Relaxed surfaces of As3F (P-3)

Miller indices refer to the conventional cell with roughly a = 7.1 Å, c = 12.9 Å. A slab's termination, or an adsorbate's site, needn't be the most stable one. Unless it was free, the lattice is the bulk crystal's, which may come from another functional.

A (0001) slab (18 As and 6 F atoms), relaxed in r2SCAN+rVV10:
24
Lattice="7.1235 0 0 -3.5617 6.1691 0 0 0 23.9109" pbc="T T F"
As 1.769 1.028 6.916
As 5.349 1.018 6.916
As 0 4.113 6.935
As 3.567 4.123 6.916
As -0.006 2.051 8.299
As 3.562 2.056 8.267
As -1.783 5.149 8.299
As 1.789 5.138 8.299
F 4.443 0.877 11.293
F 2.1 1.883 11.293
F 4.142 3.409 11.293
As 0 4.113 11.694
As 3.562 2.056 12.217
F -0.581 2.76 12.618
F 1.462 4.286 12.618
F -0.881 5.292 12.618
As 1.773 1.031 15.612
As 5.344 1.02 15.612
As 0 4.113 15.644
As 3.568 4.118 15.612
As -0.005 2.046 16.994
As 3.562 2.056 16.976
As 1.792 5.141 16.994
As -1.787 5.151 16.994

A (0001) slab (18 As and 6 F atoms), relaxed in r2SCAN+rVV10:
24
Lattice="7.1235 0 0 -3.5617 6.1691 0 0 0 27.7169" pbc="T T F"
As 0 4.113 6.818
F -0.686 2.799 7.687
F 1.481 4.175 7.687
F -0.795 5.364 7.687
As 1.777 1.032 10.834
As 5.342 1.023 10.834
As 3.567 4.114 10.834
As 0 4.113 10.864
As -0.004 2.048 12.216
As 3.562 2.056 12.203
As -1.786 5.149 12.216
As 1.791 5.142 12.216
As 1.771 1.027 15.501
As 5.348 1.02 15.501
As 0 4.113 15.514
As 3.566 4.122 15.501
As -0.005 2.055 16.883
As 3.562 2.056 16.853
As -1.78 5.146 16.883
As 1.785 5.138 16.883
F 4.357 0.805 20.03
F 2.081 1.994 20.03
F 4.248 3.37 20.03
As 3.562 2.056 20.899
